Relaxed structures from a DFT study of an ordered monolayer of the phosphonic acid C6H6F9O3P (R-PO(OH)2 → RPO3H* + H*, R = 1H,1H,2H,2H-perfluorohexyl, H* on a surface anion) on bare monoclinic HfO2(-111)

They can include metastable forms, forms that only their symmetry keeps from distorting, and reference structures, such as a clean host or a free molecule. Many lattices were held, and may come from another functional. Learned potentials proposed many of the starting structures, and made any amorphous part.

A slab (18 C, 27 F, 18 H, 24 Hf, 57 O and 3 P atoms), relaxed in rev-vdW-DF2 with the first 24 atoms held:
147
Lattice="-11.8704 0 0 -0.6602 -7.3552 0 0 0 36" pbc="T T F"
O -4.606 -4.181 1
O -10.211 -0.504 1
O -1.94 -6.94 1.448
O -7.545 -3.262 1.448
O -8.146 -6.856 1.553
O -1.881 -3.178 1.553
O -4.367 -6.727 1.949
Hf -3.089 -5.049 1.904
O -9.972 -3.049 1.949
Hf -8.694 -1.371 1.904
O -10.76 -5.368 2.135
O -4.494 -1.69 2.135
Hf -8.74 -4.799 2.16
Hf -2.475 -1.122 2.16
Hf -6.28 -7.26 2.445
Hf -11.952 -7.039 2.425
Hf -11.885 -3.583 2.445
Hf -5.687 -3.361 2.425
O -6.705 -5.257 2.943
O -0.44 -1.579 2.943
O -1.231 -5.147 3.154
O -6.836 -1.469 3.154
O -4.018 -4.295 3.492
O -9.623 -0.617 3.492
O -8.801 -4.447 4.129
O -2.539 -0.787 4.133
O -5.887 -7.193 4.503
O -11.503 -3.508 4.509
O -12.3 -7.078 4.734
O -6.029 -3.407 4.75
Hf -7.048 -5.328 5.055
Hf -0.785 -1.646 5.05
O -8.322 -6.927 5.2
Hf -0.94 -5.096 5.303
O -2.047 -3.261 5.255
Hf -6.551 -1.417 5.277
O -2.883 -5.692 5.528
Hf -3.997 -3.89 5.489
Hf -9.611 -0.169 5.469
O -8.482 -1.992 5.562
Hf -4.139 -7.252 5.767
Hf -9.747 -3.571 5.752
O -4.452 -1.871 6.047
O -10.762 -5.522 6.051
O -5.32 -5.453 6.285
O -10.897 -1.741 6.265
O -8.053 -4.478 6.634
O -1.76 -0.78 6.626
O -6.466 -0.94 7.292
O -0.955 -4.725 7.37
O -9.286 -0.095 7.623
O -3.669 -3.918 7.659
O -4.43 -7.28 7.907
O -10.143 -3.669 7.858
Hf -4.823 -1.996 8.104
Hf -11.07 -5.63 8.186
O -6.059 -3.558 8.421
Hf -10.494 -1.68 8.426
O -12.307 -7.226 8.511
Hf -4.993 -5.366 8.492
O -6.902 -5.969 8.72
Hf -8.078 -4.123 8.654
O -0.586 -2.251 8.678
Hf -1.733 -0.489 8.668
Hf -1.887 -3.762 8.944
O -8.45 -2.117 8.942
Hf -7.574 -0.154 8.864
O -3.064 -2.028 9.095
O -9.324 -5.664 9.271
O -2.905 -5.732 9.408
O -12.077 -4.784 9.849
O -5.814 -1.202 9.86
H -6.274 -1.937 10.326
H -2.948 -5.874 10.381
O -10.431 -1.452 10.521
O -5.155 -5.205 10.619
H -11.709 -4.371 10.651
O -7.406 -3.997 10.878
O -1.696 -0.646 10.854
H -4.471 -1.276 10.975
O -8.152 -0.311 10.978
O -2.013 -3.234 11.093
P -6.33 -4.882 11.562
P -2.354 -1.823 11.609
P -9.376 -1.057 11.558
H -7.662 -6.715 11.709
H -8.362 -2.981 11.806
O -3.921 -1.569 11.759
H -11.264 -6.535 11.984
O -6.971 -6.173 12.204
O -8.883 -2.315 12.369
H -5.162 -3.125 12.578
C -10.924 -7.331 12.674
C -5.601 -4.054 12.977
H -11.174 -0.512 12.978
H -4.753 -4.682 13.299
F -10.475 -4.441 13.335
H -0.81 -1.899 13.44
C -1.896 -1.738 13.354
H -2.517 -6.909 13.452
H -9.142 -6.532 13.703
H -7.565 -3.521 13.833
C -10.208 -6.739 13.89
H -2.389 -2.583 13.864
H -3.431 -0.289 13.854
C -2.341 -0.401 13.965
F -12.242 -5.502 14.124
F -5.974 -1.449 14.116
C -10.87 -5.416 14.241
C -6.543 -3.765 14.156
H -9.612 -0.066 14.75
H -6.602 -4.629 14.835
C -6.024 -2.57 14.932
F -10.688 -2.561 15.329
F -2.778 -5.281 15.418
F -4.734 -2.806 15.362
C -2.005 -0.302 15.439
F -0.633 -0.3 15.625
C -10.537 -4.912 15.674
F -9.171 -4.786 15.747
F -8.171 -1.974 15.7
F -4.615 -6.397 15.932
F -0.665 -3.621 15.929
C -3.252 -6.371 16.103
C -11.187 -3.563 16.116
F -2.493 -1.387 16.131
F -7.238 -7.2 16.199
C -6.899 -2.205 16.166
F -10.925 -5.876 16.564
F -6.925 -3.291 16.997
C -6.478 -0.956 16.998
F -5.189 -1.105 17.41
C -2.949 -6.173 17.624
C -10.96 -3.176 17.619
F -3.136 -3.771 17.666
F -1.598 -6.095 17.795
F -11.335 -1.891 17.798
F -9.661 -3.305 17.971
F -8.637 -0.491 17.955
F -4.922 -4.932 18.215
F -3.422 -7.245 18.323
C -3.572 -4.894 18.275
C -7.334 -0.664 18.273
F -11.706 -3.96 18.424
F -7.536 -6.877 18.837
F -7.226 -1.664 19.173
F -3.2 -4.853 19.575

A slab (18 C, 27 F, 18 H, 24 Hf, 57 O and 3 P atoms), relaxed in rev-vdW-DF2 with the first 24 atoms held:
147
Lattice="6.9255 11.0328 0 -5.6051 3.6776 0 0 0 36" pbc="T T F"
O -3.946 3.174 1
O 2.319 6.852 1
O -0.62 7.771 1.448
O 5.645 11.448 1.448
O -1.22 4.177 1.553
O -0.56 11.532 1.553
Hf -2.428 2.306 1.904
O 2.559 4.306 1.949
Hf -1.768 9.662 1.904
O 3.219 11.661 1.949
O -3.834 5.665 2.135
O 2.431 9.343 2.135
Hf -1.815 6.234 2.16
Hf 4.451 9.911 2.16
Hf 0.645 3.772 2.445
Hf -5.026 3.994 2.425
Hf 1.239 7.671 2.425
Hf 1.305 11.128 2.445
O 0.221 5.776 2.943
O 0.881 13.131 2.943
O -0.571 2.208 3.154
O 0.089 9.564 3.154
O -3.357 3.06 3.492
O 2.908 6.738 3.492
O -1.873 6.586 4.131
O 4.392 10.261 4.13
O 1.04 3.848 4.501
O 1.692 11.201 4.511
O -5.371 3.958 4.741
O 0.891 7.623 4.744
Hf -0.121 5.706 5.052
Hf 0.533 13.067 5.055
O -1.391 4.103 5.198
O 4.871 7.775 5.221
Hf -0.276 2.266 5.287
Hf 0.376 9.615 5.287
Hf -3.339 3.509 5.47
Hf 2.927 7.15 5.483
O -1.554 9.024 5.546
O -2.214 1.684 5.57
Hf -2.817 7.456 5.761
Hf 3.448 11.145 5.759
O -3.804 5.518 6.047
O 2.445 9.162 6.035
O 1.617 5.584 6.282
O 2.29 12.969 6.267
O -1.118 6.548 6.639
O 5.133 10.224 6.634
O -0.197 2.738 7.306
O 0.397 10.057 7.344
O -3.006 3.576 7.607
O 3.268 7.142 7.661
O -3.096 7.429 7.91
O 3.039 11.055 7.859
Hf 2.117 9.054 8.108
Hf -4.135 5.391 8.164
O -5.409 3.83 8.36
O 0.857 7.483 8.409
Hf 2.683 13.055 8.419
Hf 1.944 5.681 8.47
O 0.017 5.084 8.67
Hf -1.12 6.834 8.68
Hf 5.15 10.625 8.66
O 0.773 12.467 8.789
Hf -1.293 3.493 8.873
Hf -0.55 10.986 8.934
O -2.225 1.563 9.011
O 3.872 9.031 9.108
O -2.388 5.331 9.271
O -1.58 8.992 9.395
O 0.481 2.605 9.786
O 1.145 9.793 9.901
H 0.692 9.032 10.33
O -4.141 2.726 10.442
H -1.727 8.906 10.364
O 1.804 5.803 10.589
H 0.402 2.221 10.675
O -0.435 7.018 10.817
O 5.194 10.401 10.932
O -1.73 3.367 11.022
H 2.48 9.703 11.101
O -0.717 11.447 11.071
P -3.08 2.816 11.535
P 0.626 6.159 11.529
H -0.71 4.342 11.705
P 4.599 9.159 11.663
H 4.521 11.745 11.684
O 3.041 9.43 11.889
O -0.003 4.877 12.195
H -3.661 4.926 12.315
O 4.082 12.467 12.252
H 2.248 7.51 12.597
C -3.708 3.929 12.794
H -4.77 3.689 12.956
C 1.373 6.954 12.954
H 0.378 8.867 13.288
H 0.698 12.598 13.292
C 5.214 9.091 13.361
H 1.736 6.116 13.573
C 0.464 7.879 13.771
H 4.777 8.18 13.804
H 5.358 11.227 13.841
H -0.551 7.472 13.898
H -1.843 3.949 13.961
C -2.934 3.929 14.115
C 4.877 10.314 14.222
H 3.791 10.49 14.225
F -2.733 6.293 14.338
H -3.176 3.033 14.704
F 0.945 1.691 14.908
C -3.297 5.165 14.921
F 2.422 8.298 15.067
C 1.063 8.048 15.155
F 0.966 10.388 15.498
C 5.334 10.133 15.655
F 1.113 13.718 15.702
F -0.908 9.244 15.771
F 0.928 6.869 15.862
C 0.445 9.215 15.988
F -1.489 1.436 16.104
F 4.835 8.969 16.187
F -1.453 4.929 16.367
C -2.816 5.082 16.398
F 3.519 11.419 16.474
C 4.882 11.307 16.585
F -2.518 7.396 16.851
F -3.368 3.956 16.951
F 1.098 2.844 17.286
C -3.163 6.29 17.321
C 0.709 9.132 17.526
F 2.043 8.919 17.725
F 0.008 8.077 18.034
F 1.042 11.46 18.033
C 5.234 11.177 18.102
F -1.01 10.667 18.183
F 6.577 10.969 18.233
C 0.299 10.384 18.365
F -1.356 2.475 18.626
F 4.564 10.107 18.619
C -2.768 6.107 18.826
F 3.547 12.692 18.91
C -2.059 1.381 18.99
F -1.474 5.742 18.953
F -3.546 5.17 19.412
F -2.954 7.284 19.464
F 0.504 10.108 19.673
F 5.171 12.118 20.274

A slab (18 C, 27 F, 18 H, 24 Hf, 57 O and 3 P atoms), relaxed in rev-vdW-DF2 with the first 24 atoms held:
147
Lattice="6.9255 11.0328 0 -5.6051 3.6776 0 0 0 36" pbc="T T F"
O -3.946 3.174 1
O 2.319 6.852 1
O -0.62 7.771 1.448
O 5.645 11.448 1.448
O -1.22 4.177 1.553
O -0.56 11.532 1.553
Hf -2.428 2.306 1.904
O 2.559 4.306 1.949
Hf -1.768 9.662 1.904
O 3.219 11.661 1.949
O -3.834 5.665 2.135
O 2.431 9.343 2.135
Hf -1.815 6.234 2.16
Hf 4.451 9.911 2.16
Hf 0.645 3.772 2.445
Hf -5.026 3.994 2.425
Hf 1.239 7.671 2.425
Hf 1.305 11.128 2.445
O 0.221 5.776 2.943
O 0.881 13.131 2.943
O -0.571 2.208 3.154
O 0.089 9.564 3.154
O -3.357 3.06 3.492
O 2.908 6.738 3.492
O -1.876 6.561 4.128
O 4.382 10.25 4.133
O 1.031 3.834 4.508
O 1.696 11.202 4.505
O -5.374 3.943 4.74
O 0.899 7.639 4.739
Hf -0.12 5.704 5.049
Hf 0.536 13.064 5.055
O 4.876 7.782 5.222
Hf -0.286 2.248 5.29
O -1.387 4.096 5.257
Hf 0.38 9.622 5.297
O -2.226 1.665 5.523
Hf -3.341 3.466 5.486
Hf 2.927 7.19 5.474
O -1.56 9.042 5.544
Hf -2.809 7.461 5.742
Hf 3.441 11.133 5.77
O -3.816 5.474 6.044
O 2.447 9.194 6.076
O 1.634 5.606 6.25
O 2.272 12.946 6.291
O -1.086 6.601 6.615
O 5.151 10.245 6.632
O -0.304 2.605 7.345
O 0.428 10.046 7.332
O 3.22 7.238 7.618
O -3.01 3.46 7.676
O -3.222 7.333 7.821
O 3.155 11.109 7.915
Hf -4.158 5.368 8.124
Hf 2.099 9.066 8.198
Hf 2.027 5.632 8.391
O -5.416 3.804 8.476
Hf 2.58 13.031 8.501
O 0.06 5.071 8.595
Hf -1.107 6.917 8.643
O 0.923 7.452 8.611
Hf 5.129 10.51 8.675
O 0.657 12.424 8.652
Hf -1.223 3.595 8.911
O -1.535 8.899 8.903
Hf -0.674 10.83 8.91
O -2.405 5.349 9.181
O 3.857 9.007 9.249
O -2.251 1.626 9.408
O 0.552 2.586 9.845
O 1.085 9.992 9.827
H 0.9 3.353 10.348
H -2.25 1.503 10.383
O 2.026 5.436 10.545
O 2.422 13.202 10.621
H 1.231 9.654 10.731
O 5.666 10.563 10.819
O -0.808 6.667 10.868
H -3.53 5.685 11.045
O 4.049 6.998 10.982
O -1.199 4.079 11.081
H 0.737 7.343 11.32
P 2.706 6.451 11.476
P 1.189 13.473 11.506
P -1.441 5.484 11.645
O 1.642 7.64 11.662
H -0.233 11.773 11.813
O -3.005 5.758 11.882
O 0.657 12.1 12.107
H -4.606 4.234 12.544
C 1.806 14.375 12.936
H 2.288 4.773 13.079
C 2.918 5.679 13.105
H -1.643 9.015 13.181
C -0.774 5.569 13.337
H -0.097 6.435 13.312
H 5.481 11.594 13.423
H 2.57 13.739 13.415
H -0.162 4.668 13.495
F 3.779 8.402 13.563
C 6.315 11.084 13.932
H -2.686 6.283 14.141
H 1.559 7.031 14.163
C 2.519 6.525 14.322
F 0.31 2.201 14.43
H 5.91 10.19 14.429
C -1.79 5.746 14.479
F 1.424 9.513 14.587
C 3.536 7.583 14.66
F 3.322 10.642 14.781
H -2.126 4.776 14.875
C -0.074 0.99 14.997
F -0.867 10.673 14.964
H 2.409 5.881 15.206
F -0.796 7.805 15.157
C 2.439 9.835 15.442
F -2.207 1.873 15.501
F -4.553 4.135 15.594
C -1.178 6.547 15.613
C 3.153 8.515 15.867
C -1.115 1.298 16.115
F -0.034 5.949 16.09
F 1.488 11.9 16.138
F -3.327 7.269 16.278
F 4.279 8.83 16.563
C 1.85 10.684 16.619
F 2.311 7.833 16.712
F 5.44 11.137 16.664
F -0.449 3.474 16.778
C -2.155 6.77 16.802
F 0.774 10.088 17.163
C -0.693 2.231 17.285
F -2.414 5.551 17.361
F -1.741 9.028 17.425
F 2.777 10.87 17.586
F 0.444 1.75 17.866
F -2.955 2.766 17.939
C -1.694 7.755 17.923
F -0.412 7.466 18.29
C -1.752 2.392 18.43
F 1.739 4.309 18.916
F 5.029 12.273 19.118
C -2.569 7.745 19.218
F -1.314 3.35 19.278
F -2.479 6.563 19.863
F -2.127 8.722 20.041

A slab (24 Hf and 48 O atoms), relaxed in rev-vdW-DF2 with the first 24 atoms held:
72
Lattice="-11.8704 0 0 -0.6602 -7.3552 0 0 0 36" pbc="T T F"
O -4.606 -4.181 1
O -10.211 -0.504 1
O -1.94 -6.94 1.448
O -7.545 -3.262 1.448
O -8.146 -6.856 1.553
O -1.881 -3.178 1.553
O -4.367 -6.727 1.949
Hf -3.089 -5.049 1.904
O -9.972 -3.049 1.949
Hf -8.694 -1.371 1.904
O -10.76 -5.368 2.135
O -4.494 -1.69 2.135
Hf -8.74 -4.799 2.16
Hf -2.475 -1.122 2.16
Hf -6.28 -7.26 2.445
Hf -11.952 -7.039 2.425
Hf -11.885 -3.583 2.445
Hf -5.687 -3.361 2.425
O -6.705 -5.257 2.943
O -0.44 -1.579 2.943
O -1.231 -5.147 3.154
O -6.836 -1.469 3.154
O -4.018 -4.295 3.492
O -9.623 -0.617 3.492
O -8.796 -4.463 4.135
O -2.531 -0.785 4.135
O -5.894 -7.172 4.5
O -11.5 -3.495 4.5
O -12.308 -7.095 4.74
O -6.042 -3.418 4.739
Hf -7.048 -5.331 5.034
Hf -0.783 -1.654 5.034
O -8.318 -6.927 5.204
O -2.053 -3.249 5.205
Hf -0.948 -5.113 5.28
Hf -6.553 -1.436 5.279
Hf -3.996 -3.821 5.506
Hf -9.602 -0.143 5.506
O -2.892 -5.686 5.58
O -8.497 -2.008 5.581
Hf -4.162 -7.282 5.753
Hf -9.767 -3.604 5.752
O -10.774 -5.517 6.046
O -4.508 -1.839 6.046
O -5.316 -5.44 6.288
O -10.921 -1.763 6.286
O -8.02 -4.474 6.653
O -1.754 -0.796 6.654
O -0.928 -4.645 7.296
O -6.533 -0.966 7.296
O -3.712 -3.786 7.629
O -9.318 -0.108 7.628
O -10.11 -3.681 7.845
O -3.844 -0.003 7.845
Hf -4.931 -5.351 8.34
Hf -10.536 -1.673 8.34
Hf -11.132 -5.573 8.362
Hf -4.866 -1.895 8.362
Hf -8.078 -4.139 8.628
Hf -1.812 -0.462 8.629
O -12.322 -7.246 8.652
O -6.057 -3.568 8.651
O -6.845 -5.889 8.835
O -0.579 -2.211 8.836
Hf -1.861 -3.888 8.889
Hf -7.465 -0.21 8.889
O -3.068 -5.755 9.239
O -8.673 -2.078 9.238
O -9.272 -5.676 9.347
O -3.007 -1.999 9.347
O -12.209 -4.755 9.795
O -5.944 -1.077 9.795

A slab (6 C, 9 F, 6 H, 12 Hf, 27 O and 1 P atoms), relaxed in rev-vdW-DF2 with the first 12 atoms held:
61
Lattice="6.2653 3.6776 0 -5.6051 3.6776 0 0 0 36" pbc="T T F"
O -3.946 3.174 1
O 4.985 4.093 1.448
O -1.22 4.177 1.553
Hf -2.428 2.306 1.904
O 2.559 4.306 1.949
O 1.771 1.988 2.135
Hf 3.791 2.556 2.16
Hf 0.645 3.773 2.445
Hf -5.026 3.994 2.425
O 0.221 5.776 2.943
O -0.571 2.208 3.154
O -3.358 3.061 3.492
O 3.727 2.888 4.135
O 1.034 3.855 4.505
O 0.223 0.25 4.743
Hf -0.127 5.701 5.056
O -1.39 4.092 5.231
Hf -0.286 2.248 5.273
O -2.227 1.668 5.531
Hf -3.335 3.486 5.484
Hf 2.787 3.757 5.777
O 1.768 1.814 6.003
O 1.631 5.584 6.301
O 4.48 2.874 6.641
O -0.227 2.646 7.311
O -3.047 3.674 7.663
O 2.368 3.564 7.908
Hf 1.404 1.693 8.147
Hf 1.929 5.618 8.437
O -2.234 1.56 8.591
O -5.411 3.754 8.616
Hf 4.473 3.238 8.684
O -0.056 5.055 8.709
Hf -1.286 3.39 8.933
O -2.475 5.241 9.543
O 0.484 2.56 9.824
H 3.029 1.837 10.478
O 2.122 5.403 10.51
H 0.28 2.111 10.665
O 4.139 3.813 10.767
O -1.877 2.768 10.9
P 3.515 5.186 11.162
F 0.11 1.3 12.612
C 3.247 5.108 12.951
H 2.313 4.541 13.095
H -3.205 2.455 13.304
H 4.542 3.411 13.396
C -0.589 1.478 13.802
C 4.346 4.426 13.775
F -3.155 4.983 13.865
F -0.748 2.836 13.972
H 4.004 4.335 14.818
F 1.124 6.958 14.807
C 0.338 0.964 14.948
C 1.774 1.572 15.025
F 1.68 2.929 15.174
F -0.282 1.215 16.144
F -2.773 3.384 16.125
F -1.72 5.312 16.097
C -2.937 4.724 16.196
F 2.138 1.359 17.396

A slab (6 C, 9 F, 6 H, 12 Hf, 27 O and 1 P atoms), relaxed in rev-vdW-DF2 with the first 12 atoms held:
61
Lattice="6.2653 3.6776 0 -5.6051 3.6776 0 0 0 36" pbc="T T F"
O -3.946 3.174 1
O 4.985 4.093 1.448
O -1.22 4.177 1.553
Hf -2.428 2.306 1.904
O 2.559 4.306 1.949
O 1.771 1.988 2.135
Hf 3.791 2.556 2.16
Hf 0.645 3.773 2.445
Hf -5.026 3.994 2.425
O 0.221 5.776 2.943
O -0.571 2.208 3.154
O -3.358 3.061 3.492
O 3.727 2.89 4.135
O 1.034 3.855 4.505
O 0.223 0.252 4.743
Hf -0.127 5.702 5.056
O -1.39 4.092 5.228
Hf -0.285 2.249 5.273
O -2.225 1.669 5.533
Hf -3.334 3.487 5.483
Hf 2.789 3.758 5.777
O 1.77 1.815 6.004
O 1.632 5.584 6.297
O 4.479 2.872 6.645
O -0.224 2.653 7.312
O -3.046 3.674 7.662
O 2.369 3.566 7.911
Hf 1.408 1.693 8.146
Hf 1.929 5.623 8.429
O -2.23 1.563 8.594
O -5.415 3.759 8.612
Hf 4.47 3.239 8.691
O -0.055 5.057 8.71
Hf -1.283 3.39 8.936
O -2.475 5.235 9.548
O 0.492 2.559 9.829
H 3.015 1.826 10.483
O 2.122 5.435 10.493
H 0.281 2.073 10.648
O 4.108 3.82 10.775
O -1.849 2.756 10.917
P 3.501 5.199 11.168
F -4.239 4.247 12.434
C 3.227 5.117 12.957
H 2.228 4.685 13.115
H 3.957 4.391 13.347
H -1.979 3.297 13.365
F 0.468 2.885 13.627
C -2.861 2.751 13.73
C -4.031 3.705 13.694
F 1.06 6.748 14.05
F 2.932 1.892 14.257
C 1.811 1.223 14.68
C 0.661 2.258 14.829
H -2.696 2.517 14.792
F -0.488 1.602 15.177
F 2.043 4.025 15.73
F -0.142 4.263 15.804
C 0.872 3.37 15.911
F -3.546 4.39 15.931
F 0.854 2.847 17.153

A slab (6 C, 9 F, 6 H, 12 Hf, 27 O and 1 P atoms), relaxed in rev-vdW-DF2 with the first 12 atoms held:
61
Lattice="6.2653 3.6776 0 -5.6051 3.6776 0 0 0 36" pbc="T T F"
O -3.946 3.174 1
O 4.985 4.093 1.448
O -1.22 4.177 1.553
Hf -2.428 2.306 1.904
O 2.559 4.306 1.949
O 1.771 1.988 2.135
Hf 3.791 2.556 2.16
Hf 0.645 3.773 2.445
Hf -5.026 3.994 2.425
O 0.221 5.776 2.943
O -0.571 2.208 3.154
O -3.358 3.061 3.492
O 3.727 2.89 4.136
O 1.035 3.854 4.505
O 0.224 0.252 4.745
Hf -0.125 5.701 5.054
O -1.39 4.093 5.228
Hf -0.285 2.25 5.275
O -2.225 1.67 5.534
Hf -3.333 3.488 5.482
Hf 2.791 3.756 5.775
O 1.768 1.815 6.006
O 1.634 5.582 6.295
O 4.482 2.873 6.641
O -0.225 2.656 7.317
O -3.044 3.679 7.665
O 2.371 3.561 7.913
Hf 1.404 1.696 8.147
Hf 1.931 5.617 8.424
O -2.227 1.565 8.585
O -5.408 3.753 8.61
Hf 4.478 3.238 8.688
O -0.057 5.048 8.711
Hf -1.293 3.389 8.945
O -2.475 5.242 9.55
O 0.466 2.532 9.849
H 3.022 1.817 10.489
O 2.124 5.364 10.471
H 0.209 1.989 10.619
O 4.189 3.839 10.755
O -1.903 2.772 10.949
P 3.501 5.177 11.174
H 1.615 3.497 12.243
H 3.132 2.788 12.868
C 3.081 4.956 12.918
C 2.389 3.587 13.024
H 2.405 5.776 13.208
F 0.378 1.663 13.311
H 3.982 5.006 13.544
C 1.145 1.884 14.438
C 1.714 3.334 14.351
F -3.404 4.686 14.397
F 0.659 4.206 14.546
F -0.024 6.929 14.703
F 2.59 3.514 15.399
F -0.92 2.231 15.577
C 0.261 1.548 15.681
C 6.168 3.712 15.838
F 1.662 6.65 16.093
F 0.902 1.94 16.817
F 5.302 3.568 16.861

A slab (6 C, 9 F, 6 H, 12 Hf, 27 O and 1 P atoms), relaxed in rev-vdW-DF2 with the first 12 atoms held:
61
Lattice="6.2653 3.6776 0 -5.6051 3.6776 0 0 0 36" pbc="T T F"
O -3.946 3.174 1
O 4.985 4.093 1.448
O -1.22 4.177 1.553
Hf -2.428 2.306 1.904
O 2.559 4.306 1.949
O 1.771 1.988 2.135
Hf 3.791 2.556 2.16
Hf 0.645 3.773 2.445
Hf -5.026 3.994 2.425
O 0.221 5.776 2.943
O -0.571 2.208 3.154
O -3.358 3.061 3.492
O 3.72 2.886 4.123
O 1.029 3.829 4.505
O 0.244 0.279 4.739
Hf -0.122 5.709 5.049
Hf -0.279 2.253 5.3
O -1.38 4.099 5.266
O -2.22 1.676 5.512
Hf -3.334 3.478 5.484
Hf 2.786 3.79 5.742
O 1.803 1.813 6.078
O 1.629 5.597 6.255
O 4.495 2.941 6.584
O -0.288 2.593 7.367
O -2.995 3.435 7.686
O 2.483 3.742 7.883
Hf 1.461 1.65 8.159
O -5.405 3.773 8.449
O -0.025 5.084 8.415
Hf 1.923 5.666 8.479
Hf 4.448 3.185 8.625
Hf -1.197 3.575 8.953
O -2.401 5.317 9.213
O -2.304 1.645 9.449
O 0.473 2.485 9.78
H 3.964 5.09 10.405
O 1.521 5.455 10.539
H 0.791 2.821 10.636
O 4.97 3.132 10.683
O -0.719 4.277 11.054
P 0.109 5.564 11.229
H 0.515 0.506 12.23
H -3.798 3.103 12.797
C -4.827 3.44 13
C 0.457 5.932 12.958
F 1.637 2.42 13.273
H -0.502 6.187 13.434
H 0.865 5.046 13.463
C 0.761 0.474 14.333
C 1.782 1.649 14.408
F -2.559 4.797 14.393
F -0.491 1.012 14.577
F 3.045 4.294 14.704
F -4.569 3.281 15.364
F 0.514 3.36 15.483
C 1.64 2.599 15.642
C 2.832 3.587 15.845
F 3.963 2.929 16.17
F 1.518 1.86 16.779
F 2.53 4.447 16.837
